Relaxed surfaces of La18Ni12O41 (Cm)

Miller indices refer to the conventional cell with roughly a = 12.3 Å, b = 20.2 Å, c = 7.8 Å, beta = 107.4°. A slab's termination, or an adsorbate's site, needn't be the most stable one. Unless it was free, the lattice is the bulk crystal's, which may come from another functional.

A (010) slab with H2O added as an adsorbate (2 H, 36 La, 24 Ni and 83 O atoms), relaxed in r2SCAN+U with the first 41 atoms held:
145
Lattice="7.7938 0 0 -3.7165 11.6734 0 0 0 34.1478" pbc="T T F"
O 4.169 0.272 6.538
O 3.525 3.93 6.732
O 0.341 4.36 6.672
O 4.261 7.878 6.748
O 3.799 11.257 6.661
O 0.067 7.686 6.755
La 5.474 2.169 7.013
La 1.811 10.031 7.008
La 1.771 2.393 7.108
La -1.737 6.174 7.091
La -2.176 9.896 7.063
La 1.916 6.016 7.192
O -0.436 2.047 8.316
O 5.772 4.38 8.443
O 1.861 0.441 8.49
O -0.291 9.931 8.489
Ni 3.748 0.127 8.71
Ni 7.657 0.117 8.723
O 2.09 8.324 8.732
Ni -0.092 4.001 8.758
Ni 3.849 4.064 8.823
Ni 3.937 7.919 8.762
Ni 0.062 7.972 8.831
O 4.09 2.013 8.866
O 1.949 11.482 8.92
O 0.276 6 9.049
O 3.501 6.093 9.034
O 1.884 3.702 9.109
O -2.002 7.573 9.071
O 4.292 9.762 9.08
O 0.058 0.437 10.718
La 5.802 1.982 10.733
O -0.119 11.597 10.743
La 1.928 1.936 10.8
O -0.4 3.731 10.757
O 4.254 3.994 10.777
La 1.846 5.688 10.839
La 5.896 5.701 10.758
O 0.157 8.354 10.757
La -1.774 9.842 10.794
La 1.932 9.917 10.77
O 3.926 9.728 12.402
O 1.934 3.912 12.475
O -0.02 5.928 12.522
O -1.981 7.889 12.525
O 5.721 0.069 12.617
Ni 7.721 0.055 12.722
O 3.842 1.961 12.654
Ni 3.892 3.965 12.744
O 3.936 5.996 12.684
O 2.066 7.838 12.709
Ni 0.043 7.891 12.694
Ni 3.809 0.069 12.772
Ni -0.047 3.917 12.768
Ni 3.944 7.876 12.797
O 1.906 0.043 12.913
O 0.091 9.862 13.005
O -0.037 1.964 13.083
O 5.803 3.971 13.125
La 5.756 1.955 14.395
La 1.956 2.079 14.415
La 1.923 5.859 14.376
La -1.867 5.955 14.365
La -1.91 9.791 14.421
La 2.055 9.831 14.415
O -0.085 7.675 14.841
O 3.579 3.913 14.909
O 0.253 4.175 14.934
O 4.079 8.008 14.851
O 3.865 11.428 14.916
O 3.997 0.277 14.969
O 5.734 5.591 16.736
O 2.107 6.14 16.681
O 1.735 9.708 16.737
O -1.605 10.011 16.712
O 1.796 1.828 16.801
O 5.937 2.19 16.795
La -0.052 3.96 17.231
La 3.919 3.987 17.239
La 3.895 7.784 17.246
La 0.103 7.902 17.228
La 3.784 0.03 17.266
La 0.003 0.121 17.273
O 3.962 9.805 18.515
O 1.949 4.019 18.617
O -1.897 7.794 18.575
Ni 5.812 2.04 18.849
O 0.053 5.883 18.761
O 5.797 0.161 18.904
Ni 1.955 5.893 18.89
Ni 5.86 5.875 18.917
Ni -1.887 9.755 18.854
Ni 2.047 9.798 18.883
O 3.937 2.006 18.958
Ni 1.919 2.064 18.972
O 3.862 5.886 19.023
O 1.993 7.788 19.037
O 1.873 0.097 19.126
O -0.112 2.039 19.133
O 0.09 9.738 19.151
O 5.799 3.88 19.258
La 0.041 7.751 20.832
O 2.407 9.919 20.836
La 0.049 11.491 20.791
O 2.028 2.527 20.925
La 0.074 3.986 20.896
La 3.804 4.081 20.927
O 1.76 5.689 20.919
O -1.822 6.233 20.905
La 3.969 7.846 20.883
O -2.197 9.577 20.858
La -3.682 11.568 20.863
O 0.075 9.557 22.53
O 2.169 0.151 22.576
O -0.174 1.723 22.6
O 6.102 3.933 22.552
O 5.39 0.263 22.698
O 2.24 7.883 22.7
O 3.799 5.687 22.765
Ni 2.024 9.893 22.773
Ni 1.889 2.107 22.855
Ni 5.751 2.119 22.949
Ni 5.797 5.929 22.9
Ni 1.893 5.974 22.924
Ni -1.894 9.814 22.861
O 3.894 2.524 23.101
O -0.001 6.249 23.082
O 3.961 10.161 23.119
O -2.22 7.859 23.17
O 1.548 4.062 23.302
La 3.715 0.022 24.441
La 7.55 0.224 24.527
La 0.089 8.145 24.503
La 3.786 8.023 24.563
La -0.346 4.119 24.705
La 3.574 4.312 24.762
O 1.797 9.901 24.885
O 1.793 1.507 25.008
O 6.129 2.087 24.952
O 5.614 5.55 24.997
O 2.245 6.396 25.022
O -1.439 9.948 24.959
H 1.733 2.234 25.686
O 1.623 3.702 26.351
H 1.558 3.786 27.305

A (010) slab with H2O added as an adsorbate (2 H, 36 La, 24 Ni and 83 O atoms), relaxed in r2SCAN+U with the first 41 atoms held:
145
Lattice="7.7938 0 0 -3.7165 11.6734 0 0 0 34.1478" pbc="T T F"
O 4.169 0.272 6.538
O 3.525 3.93 6.732
O 0.341 4.36 6.672
O 4.261 7.878 6.748
O 3.799 11.257 6.661
O 0.067 7.686 6.755
La 5.474 2.169 7.013
La 1.811 10.031 7.008
La 1.771 2.393 7.108
La -1.737 6.174 7.091
La -2.176 9.896 7.063
La 1.916 6.016 7.192
O -0.436 2.047 8.316
O 5.772 4.38 8.443
O 1.861 0.441 8.49
O -0.291 9.931 8.489
Ni 3.748 0.127 8.71
Ni 7.657 0.117 8.723
O 2.09 8.324 8.732
Ni -0.092 4.001 8.758
Ni 3.849 4.064 8.823
Ni 3.937 7.919 8.762
Ni 0.062 7.972 8.831
O 4.09 2.013 8.866
O 1.949 11.482 8.92
O 0.276 6 9.049
O 3.501 6.093 9.034
O 1.884 3.702 9.109
O -2.002 7.573 9.071
O 4.292 9.762 9.08
O 0.058 0.437 10.718
La 5.802 1.982 10.733
O -0.119 11.597 10.743
La 1.928 1.936 10.8
O -0.4 3.731 10.757
O 4.254 3.994 10.777
La 1.846 5.688 10.839
La 5.896 5.701 10.758
O 0.157 8.354 10.757
La -1.774 9.842 10.794
La 1.932 9.917 10.77
O 3.916 9.725 12.389
O 1.934 3.923 12.499
O -0.03 5.931 12.496
O 3.831 1.957 12.625
O -1.969 7.911 12.583
O 5.715 0.07 12.653
Ni 7.715 0.055 12.723
Ni 3.896 3.959 12.743
O 3.964 5.993 12.699
O 2.075 7.81 12.654
Ni 0.06 7.889 12.694
Ni 3.801 0.067 12.773
Ni -0.05 3.919 12.766
Ni 3.945 7.874 12.797
O 1.897 0.033 12.883
O 0.101 9.86 13.026
O -0.046 1.964 13.104
O 5.804 3.963 13.108
La 5.725 1.965 14.4
La 1.955 2.068 14.415
La -1.838 5.946 14.362
La 1.941 5.858 14.377
La -1.924 9.797 14.415
La 2.064 9.811 14.423
O 0.015 7.637 14.847
O 3.632 3.856 14.895
O 0.195 4.248 14.921
O 4.003 8.029 14.853
O 3.905 11.394 14.919
O 3.886 0.335 14.989
O 5.671 5.724 16.746
O 2.233 5.92 16.691
O -1.59 9.837 16.71
O 1.701 9.821 16.735
O 1.649 2.051 16.797
O 6.039 2.136 16.787
La 0 3.926 17.204
La 3.868 4.038 17.226
La 0.046 7.939 17.234
La 7.741 0.121 17.278
La 3.949 7.779 17.259
La 0.075 11.664 17.307
O 3.943 9.785 18.532
O 0.058 5.86 18.646
O 3.917 2.028 18.753
Ni 5.802 2.04 18.834
O -1.882 7.827 18.817
O 1.957 7.83 18.776
O 1.817 0.099 18.862
Ni 1.891 2.03 18.94
Ni 1.959 5.942 18.869
Ni 5.869 5.874 18.896
Ni -1.905 9.798 18.897
Ni 2.038 9.806 18.936
O 5.809 0.16 19.033
O 1.97 4.028 18.952
O 3.873 5.941 19.081
O -0.138 2.085 19.235
O 5.727 3.88 19.173
O 0.086 9.811 19.209
La 3.716 4 20.838
La 0.029 4.139 20.798
La 0.011 7.829 20.83
O 2.247 1.953 20.912
O -1.615 6.006 20.865
O 1.745 6.081 20.856
La 3.958 7.83 20.897
O 2.488 9.689 20.925
O -2.178 9.938 20.943
La -0.144 11.566 20.95
La 3.935 11.616 20.905
O 5.457 0.237 22.516
O -0.057 1.723 22.615
O 3.873 5.619 22.636
O 0.089 9.468 22.61
O 6.257 3.899 22.684
O 1.667 4.098 22.659
Ni 1.975 2.12 22.848
Ni 5.867 5.889 22.829
Ni 1.975 5.981 22.84
O -2.275 7.85 22.82
Ni 5.886 2.068 22.908
O 4.018 2.475 22.933
Ni -1.884 9.815 22.938
Ni 2.104 9.893 22.903
O 2.381 7.858 23.046
O 0.063 6.231 23.072
O 2.288 0.135 23.196
O 4.021 10.217 23.424
La 0.038 4.172 24.503
La 0.33 8.049 24.549
La 3.752 4.154 24.577
La 4.147 7.761 24.599
La 4.14 0.263 24.663
La 0.261 0.426 24.699
O 6.04 1.873 24.935
O 1.695 2.523 24.851
O 5.567 5.718 24.898
O 2.088 5.797 25.009
O 1.582 9.976 24.982
O -1.711 9.111 25.328
H -1.644 9.918 25.886
O -1.527 11.573 26.278
H 2.202 0.225 27.181

A (010) slab with H2O added as an adsorbate (2 H, 36 La, 24 Ni and 83 O atoms), relaxed in r2SCAN+U with the first 41 atoms held:
145
Lattice="7.7938 0 0 -3.7165 11.6734 0 0 0 34.1478" pbc="T T F"
O 4.169 0.272 6.538
O 3.525 3.93 6.732
O 0.341 4.36 6.672
O 4.261 7.878 6.748
O 3.799 11.257 6.661
O 0.067 7.686 6.755
La 5.474 2.169 7.013
La 1.811 10.031 7.008
La 1.771 2.393 7.108
La -1.737 6.174 7.091
La -2.176 9.896 7.063
La 1.916 6.016 7.192
O -0.436 2.047 8.316
O 5.772 4.38 8.443
O 1.861 0.441 8.49
O -0.291 9.931 8.489
Ni 3.748 0.127 8.71
Ni 7.657 0.117 8.723
O 2.09 8.324 8.732
Ni -0.092 4.001 8.758
Ni 3.849 4.064 8.823
Ni 3.937 7.919 8.762
Ni 0.062 7.972 8.831
O 4.09 2.013 8.866
O 1.949 11.482 8.92
O 0.276 6 9.049
O 3.501 6.093 9.034
O 1.884 3.702 9.109
O -2.002 7.573 9.071
O 4.292 9.762 9.08
O 0.058 0.437 10.718
La 5.802 1.982 10.733
O -0.119 11.597 10.743
La 1.928 1.936 10.8
O -0.4 3.731 10.757
O 4.254 3.994 10.777
La 1.846 5.688 10.839
La 5.896 5.701 10.758
O 0.157 8.354 10.757
La -1.774 9.842 10.794
La 1.932 9.917 10.77
O 3.918 9.728 12.402
O 1.93 3.915 12.475
O -0.028 5.929 12.521
O -1.986 7.895 12.526
O 5.717 0.073 12.618
Ni 7.716 0.055 12.721
O 3.833 1.962 12.655
Ni 3.887 3.966 12.744
O 3.936 5.996 12.683
O 2.061 7.834 12.709
Ni 0.039 7.892 12.694
Ni 3.805 0.069 12.772
Ni -0.052 3.918 12.768
Ni 3.94 7.876 12.797
O 1.901 0.04 12.911
O 0.089 9.862 13.005
O -0.041 1.964 13.083
O 5.798 3.969 13.125
La 5.75 1.955 14.395
La 1.95 2.079 14.415
La 1.915 5.86 14.377
La -1.875 5.955 14.365
La -1.916 9.792 14.421
La 2.049 9.832 14.416
O -0.092 7.676 14.841
O 3.569 3.916 14.909
O 0.242 4.176 14.934
O 4.071 8.01 14.851
O 3.859 11.43 14.917
O 3.987 0.276 14.969
O 5.718 5.599 16.735
O 2.095 6.144 16.679
O 1.726 9.711 16.735
O -1.616 10.016 16.711
O 1.79 1.833 16.8
O 5.915 2.195 16.793
La -0.062 3.961 17.231
La 3.908 3.988 17.239
La 3.885 7.785 17.248
La 0.094 7.902 17.228
La 3.776 0.031 17.267
La -0.005 0.12 17.274
O 3.949 9.801 18.515
O 1.942 4.023 18.617
O -1.901 7.797 18.58
Ni 5.797 2.042 18.847
O 0.036 5.878 18.756
O 5.796 0.164 18.9
Ni 1.939 5.896 18.89
Ni 5.845 5.877 18.913
Ni -1.899 9.76 18.853
Ni 2.034 9.802 18.882
O 3.923 1.995 18.977
Ni 1.903 2.069 18.973
O 3.846 5.897 19.022
O 1.97 7.791 19.036
O 1.852 0.102 19.123
O -0.127 2.052 19.123
O 0.078 9.75 19.148
O 5.772 3.883 19.247
La 0.012 7.757 20.828
O 2.397 9.926 20.834
La 0.029 11.5 20.792
O 1.993 2.533 20.926
La 0.045 3.996 20.893
La 3.777 4.085 20.927
O 1.736 5.69 20.919
O -1.839 6.225 20.9
La 3.947 7.856 20.884
O -2.211 9.588 20.856
La 4.096 11.576 20.864
O 6.063 3.934 22.549
O 0.057 9.554 22.527
O 2.154 0.158 22.582
O -0.211 1.727 22.604
O 5.353 0.267 22.704
O 2.226 7.889 22.701
O 3.769 5.688 22.763
Ni 2.005 9.899 22.77
Ni 1.854 2.115 22.857
Ni 5.712 2.124 22.947
Ni 5.769 5.93 22.892
Ni 1.867 5.984 22.923
Ni -1.912 9.818 22.859
O 3.858 2.527 23.097
O -0.026 6.261 23.078
O -2.257 7.859 23.138
O 3.94 10.171 23.111
O 1.52 4.072 23.304
La 3.679 0.029 24.446
La 7.49 0.223 24.532
La 0.089 8.15 24.501
La 3.789 8.028 24.561
La -0.389 4.11 24.698
La 3.529 4.321 24.761
O 1.78 9.928 24.881
O 1.738 1.524 25.016
O 6.064 2.073 24.951
O 5.571 5.56 24.986
O 2.22 6.423 25.02
O -1.458 9.934 24.957
H 1.673 2.236 25.699
O 1.538 3.747 26.33
H 1.544 4.011 27.252

A (010) slab (36 La, 24 Ni and 82 O atoms), relaxed in r2SCAN+U with the first 41 atoms held:
142
Lattice="7.7938 0 0 -3.7165 11.6734 0 0 0 34.1478" pbc="T T F"
O 4.169 0.272 6.538
O 3.525 3.93 6.732
O 0.341 4.36 6.672
O 4.261 7.878 6.748
O 3.799 11.257 6.661
O 0.067 7.686 6.755
La 5.474 2.169 7.013
La 1.811 10.031 7.008
La 1.771 2.393 7.108
La -1.737 6.174 7.091
La -2.176 9.896 7.063
La 1.916 6.016 7.192
O -0.436 2.047 8.316
O 5.772 4.38 8.443
O 1.861 0.441 8.49
O -0.291 9.931 8.489
Ni 3.748 0.127 8.71
Ni 7.657 0.117 8.723
O 2.09 8.324 8.732
Ni -0.092 4.001 8.758
Ni 3.849 4.064 8.823
Ni 3.937 7.919 8.762
Ni 0.062 7.972 8.831
O 4.09 2.013 8.866
O 1.949 11.482 8.92
O 0.276 6 9.049
O 3.501 6.093 9.034
O 1.884 3.702 9.109
O -2.002 7.573 9.071
O 4.292 9.762 9.08
O 0.058 0.437 10.718
La 5.802 1.982 10.733
O -0.119 11.597 10.743
La 1.928 1.936 10.8
O -0.4 3.731 10.757
O 4.254 3.994 10.777
La 1.846 5.688 10.839
La 5.896 5.701 10.758
O 0.157 8.354 10.757
La -1.774 9.842 10.794
La 1.932 9.917 10.77
O 3.918 9.725 12.392
O 1.934 3.922 12.501
O -0.03 5.93 12.495
O 3.832 1.959 12.624
O -1.97 7.908 12.58
O 5.714 0.07 12.65
Ni 7.714 0.057 12.724
Ni 3.895 3.961 12.742
O 3.961 5.992 12.697
O 2.074 7.812 12.656
Ni 0.059 7.888 12.694
Ni 3.8 0.069 12.774
Ni -0.05 3.921 12.766
Ni 3.945 7.872 12.798
O 1.896 0.037 12.884
O 0.098 9.86 13.026
O -0.048 1.967 13.102
O 5.804 3.966 13.107
La 5.725 1.971 14.4
La 1.953 2.075 14.413
La -1.839 5.944 14.366
La 1.94 5.858 14.38
La -1.927 9.795 14.41
La 2.064 9.809 14.418
O 0.012 7.631 14.845
O 3.634 3.86 14.898
O 0.194 4.25 14.925
O 4.006 8.021 14.855
O 3.902 11.399 14.915
O 3.888 0.34 14.981
O 2.235 5.918 16.697
O -1.588 9.838 16.703
O 1.692 9.817 16.722
O 1.651 2.057 16.796
O 6.029 2.152 16.789
O 5.675 5.712 16.757
La -0.004 3.939 17.216
La 3.869 4.037 17.232
La 0.044 7.935 17.234
La 7.737 0.133 17.267
La 3.95 7.769 17.267
La 0.075 11.662 17.287
O 3.941 9.794 18.502
O 0.062 5.865 18.663
O 3.913 2.011 18.757
Ni 5.798 2.046 18.837
O -1.882 7.817 18.827
O 1.952 7.826 18.774
O 1.813 0.109 18.868
Ni 1.884 2.048 18.929
Ni 1.957 5.947 18.89
Ni 5.876 5.866 18.93
Ni -1.908 9.794 18.872
Ni 2.036 9.801 18.912
O 5.812 0.159 19.009
O 1.966 4.043 18.954
O 3.874 5.951 19.102
O -0.142 2.101 19.227
O 5.715 3.878 19.216
O 0.085 9.808 19.178
La 3.692 4.028 20.849
La 0.02 7.838 20.827
O 2.228 2.044 20.893
La 0.034 4.119 20.852
O -1.568 5.986 20.913
O 1.75 6.082 20.9
La 3.974 7.83 20.926
O 2.474 9.659 20.89
O -2.17 9.916 20.895
La -0.165 11.6 20.87
La 3.939 11.589 20.873
O 5.421 0.276 22.487
O -0.08 1.723 22.586
O 3.905 5.642 22.649
O 0.114 9.528 22.567
O 1.666 4.104 22.724
Ni 1.974 2.128 22.847
O -2.218 7.886 22.805
Ni 5.882 2.103 22.909
O 4.026 2.526 22.936
O 6.306 3.939 22.852
Ni -1.874 5.937 22.887
Ni 2.006 6.009 22.911
Ni -1.863 9.868 22.912
Ni 2.084 9.894 22.854
O 2.271 0.172 23.025
O 0.114 6.295 23.18
O 2.418 7.88 23.15
O 3.991 10.265 23.229
La 4.08 0.264 24.521
La 0.145 0.38 24.585
La 0.215 4.199 24.598
La 3.936 4.229 24.593
La 4.251 8.008 24.626
La 0.175 8.235 24.555
O 5.976 1.791 24.92
O 1.708 2.25 24.907
O 5.597 5.912 24.952
O 1.638 10.076 24.952
O 2.116 5.572 25.091
O -1.705 9.576 25.051

A (010) slab with NH3 added as an adsorbate (3 H, 36 La, 1 N, 24 Ni and 82 O atoms), relaxed in r2SCAN+U with the first 41 atoms held:
146
Lattice="7.7938 0 0 -3.7165 11.6734 0 0 0 34.1478" pbc="T T F"
O 4.169 0.272 6.538
O 3.525 3.93 6.732
O 0.341 4.36 6.672
O 4.261 7.878 6.748
O 3.799 11.257 6.661
O 0.067 7.686 6.755
La 5.474 2.169 7.013
La 1.811 10.031 7.008
La 1.771 2.393 7.108
La -1.737 6.174 7.091
La -2.176 9.896 7.063
La 1.916 6.016 7.192
O -0.436 2.047 8.316
O 5.772 4.38 8.443
O 1.861 0.441 8.49
O -0.291 9.931 8.489
Ni 3.748 0.127 8.71
Ni 7.657 0.117 8.723
O 2.09 8.324 8.732
Ni -0.092 4.001 8.758
Ni 3.849 4.064 8.823
Ni 3.937 7.919 8.762
Ni 0.062 7.972 8.831
O 4.09 2.013 8.866
O 1.949 11.482 8.92
O 0.276 6 9.049
O 3.501 6.093 9.034
O 1.884 3.702 9.109
O -2.002 7.573 9.071
O 4.292 9.762 9.08
O 0.058 0.437 10.718
La 5.802 1.982 10.733
O -0.119 11.597 10.743
La 1.928 1.936 10.8
O -0.4 3.731 10.757
O 4.254 3.994 10.777
La 1.846 5.688 10.839
La 5.896 5.701 10.758
O 0.157 8.354 10.757
La -1.774 9.842 10.794
La 1.932 9.917 10.77
O 3.914 9.723 12.399
O 1.933 3.915 12.476
O -0.031 5.924 12.516
O -1.979 7.901 12.543
O 5.717 0.069 12.628
O 3.829 1.955 12.65
Ni 7.717 0.049 12.721
Ni 3.891 3.957 12.744
O 3.952 5.991 12.695
O 2.066 7.816 12.696
Ni 0.047 7.887 12.695
Ni 3.804 0.062 12.772
Ni -0.05 3.911 12.768
Ni 3.944 7.873 12.802
O 1.901 0.026 12.904
O 0.099 9.856 13.013
O -0.038 1.957 13.085
O 5.801 3.958 13.128
La 5.744 1.943 14.399
La 1.951 2.061 14.418
La 1.928 5.848 14.374
La -1.863 5.947 14.363
La -1.916 9.791 14.427
La 2.058 9.825 14.422
O -0.057 7.66 14.842
O 3.578 3.887 14.901
O 0.243 4.174 14.929
O 4.06 8.016 14.859
O 3.872 11.42 14.921
O 3.962 0.278 14.972
O 5.712 5.58 16.732
O 2.151 6.071 16.684
O 1.709 9.766 16.745
O -1.606 9.997 16.721
O 1.777 1.851 16.81
O 5.911 2.155 16.8
La -0.05 3.941 17.224
La 3.905 3.991 17.223
La 0.099 7.906 17.223
La 3.784 0.004 17.279
La -0.017 0.109 17.295
La 3.905 7.776 17.275
O 3.941 9.79 18.52
O -1.858 7.787 18.573
O 1.975 4.025 18.69
O 0.046 5.841 18.726
Ni 1.893 2.037 18.935
Ni 5.798 2.023 18.854
Ni 1.948 5.909 18.879
Ni 5.86 5.877 18.925
O 1.942 7.794 18.937
Ni -1.908 9.739 18.891
Ni 2.039 9.782 18.933
O 5.819 0.138 19.014
O 3.917 1.963 18.955
O 1.813 0.074 19.118
O -0.126 2.08 19.084
O 3.861 5.93 19.059
O 5.752 3.878 19.234
O 0.081 9.766 19.188
La 0.081 4.019 20.835
La 3.763 4.054 20.844
La 0.025 7.797 20.815
La -0.012 11.571 20.816
O 1.984 2.474 20.856
O 1.717 5.844 20.931
O -1.754 6.216 20.926
O -2.244 9.509 20.902
O 2.432 9.685 20.914
La 4.036 11.475 20.911
La 3.924 7.774 21.031
O 2.137 0.12 22.577
O 5.415 0.212 22.56
O -0.136 1.694 22.586
O 6.171 3.888 22.576
O 0.067 9.511 22.554
O 3.81 5.599 22.74
Ni 5.81 2.041 22.835
Ni 1.899 2.077 22.769
O 3.949 2.397 22.754
Ni 5.832 5.89 22.904
Ni -1.934 9.8 22.904
Ni 2.05 9.855 22.889
Ni 1.89 5.899 22.972
O 1.549 4.024 23.06
O 2.273 7.8 23.083
O 3.953 10.259 23.19
O 0.02 6.19 23.271
O -2.224 7.829 23.285
La 3.805 0.137 24.453
La 0.085 0.313 24.547
La 0.029 8.257 24.526
La 3.684 3.921 24.596
La -0.279 4.065 24.574
La 3.88 7.442 24.778
O 1.922 1.875 24.859
O 6.016 2.075 24.866
O 5.544 5.454 24.981
O 1.58 9.998 24.967
O -1.476 10.17 24.996
O 2.326 5.74 25.178
H 3.068 9.819 26.135
H -2.972 9.824 26.174
N 3.937 9.487 26.597
H 3.911 9.701 27.583

A (010) slab with NH3 added as an adsorbate (3 H, 36 La, 1 N, 24 Ni and 82 O atoms), relaxed in r2SCAN+U with the first 41 atoms held:
146
Lattice="7.7938 0 0 -3.7165 11.6734 0 0 0 34.1478" pbc="T T F"
O 4.169 0.272 6.538
O 3.525 3.93 6.732
O 0.341 4.36 6.672
O 4.261 7.878 6.748
O 3.799 11.257 6.661
O 0.067 7.686 6.755
La 5.474 2.169 7.013
La 1.811 10.031 7.008
La 1.771 2.393 7.108
La -1.737 6.174 7.091
La -2.176 9.896 7.063
La 1.916 6.016 7.192
O -0.436 2.047 8.316
O 5.772 4.38 8.443
O 1.861 0.441 8.49
O -0.291 9.931 8.489
Ni 3.748 0.127 8.71
Ni 7.657 0.117 8.723
O 2.09 8.324 8.732
Ni -0.092 4.001 8.758
Ni 3.849 4.064 8.823
Ni 3.937 7.919 8.762
Ni 0.062 7.972 8.831
O 4.09 2.013 8.866
O 1.949 11.482 8.92
O 0.276 6 9.049
O 3.501 6.093 9.034
O 1.884 3.702 9.109
O -2.002 7.573 9.071
O 4.292 9.762 9.08
O 0.058 0.437 10.718
La 5.802 1.982 10.733
O -0.119 11.597 10.743
La 1.928 1.936 10.8
O -0.4 3.731 10.757
O 4.254 3.994 10.777
La 1.846 5.688 10.839
La 5.896 5.701 10.758
O 0.157 8.354 10.757
La -1.774 9.842 10.794
La 1.932 9.917 10.77
O 3.917 9.728 12.397
O 1.931 3.915 12.475
O -0.027 5.929 12.52
O -1.983 7.897 12.532
O 5.716 0.071 12.624
Ni 7.715 0.054 12.722
O 3.833 1.96 12.651
Ni 3.888 3.964 12.744
O 3.94 5.996 12.687
O 2.063 7.832 12.704
Ni 0.041 7.893 12.695
Ni 3.803 0.068 12.772
Ni -0.051 3.917 12.768
Ni 3.941 7.877 12.798
O 1.9 0.038 12.908
O 0.089 9.862 13.01
O -0.042 1.963 13.085
O 5.799 3.967 13.125
La 5.746 1.954 14.397
La 1.949 2.073 14.416
La 1.92 5.859 14.375
La -1.867 5.955 14.363
La -1.918 9.796 14.426
La 2.049 9.831 14.42
O -0.077 7.673 14.845
O 3.575 3.903 14.904
O 0.242 4.18 14.928
O 4.063 8.017 14.85
O 3.863 11.424 14.916
O 3.972 0.286 14.972
O 5.722 5.587 16.73
O 2.124 6.108 16.679
O 1.709 9.747 16.743
O -1.611 10.008 16.718
O 1.77 1.846 16.805
O 5.928 2.18 16.798
La -0.059 3.961 17.22
La 3.906 4 17.229
La 0.089 7.912 17.234
La 3.774 0.022 17.274
La -0.018 0.123 17.285
La 3.891 7.788 17.251
O 3.94 9.808 18.51
O -1.903 7.798 18.563
O 1.945 4.029 18.65
O 0.044 5.875 18.743
O 3.915 2.007 18.929
Ni 5.796 2.042 18.851
Ni 1.897 2.056 18.948
Ni 1.947 5.908 18.879
Ni 5.86 5.893 18.936
Ni -1.912 9.751 18.878
Ni 2.031 9.8 18.902
O 5.788 0.159 18.967
O 3.86 5.907 19.035
O 1.979 7.797 18.987
O 1.825 0.092 19.12
O -0.13 2.061 19.12
O 0.072 9.745 19.176
O 5.776 3.894 19.254
La 0.087 4.013 20.837
La -0.021 11.527 20.804
O 2.009 2.523 20.883
La 3.791 4.082 20.878
O 1.74 5.779 20.918
O -1.784 6.279 20.947
La 0.073 7.786 20.857
La 3.937 7.812 20.918
O -2.268 9.557 20.887
O 2.419 9.796 20.865
La 4.035 11.533 20.892
O 0.031 9.582 22.493
O 2.112 0.166 22.581
O 5.393 0.258 22.554
O -0.136 1.752 22.596
O 6.143 3.923 22.56
O 3.814 5.659 22.744
Ni 1.922 2.132 22.803
O 2.22 7.851 22.824
Ni 1.994 9.905 22.813
Ni 5.799 2.074 22.86
O 3.947 2.46 22.879
Ni 5.82 5.948 22.947
Ni -1.939 9.836 22.878
Ni 1.891 5.96 22.955
O 1.586 4.093 23.149
O 0.016 6.262 23.229
O 3.921 10.193 23.199
O -2.266 7.879 23.366
La 3.819 0.195 24.432
La 0.149 0.297 24.552
La -0.307 3.976 24.551
La 3.69 4.152 24.634
La 3.636 7.978 24.631
La -0.081 8.274 24.58
O 1.915 1.869 24.877
O 6.073 2.006 24.881
O 1.656 9.858 24.894
O 5.665 5.353 25.027
O -1.524 10.244 24.96
O 2.375 6.075 25.172
H -0.874 6.077 26.438
H 0.828 6.229 26.44
N -0.067 6.61 26.788
H -0.065 6.607 27.799
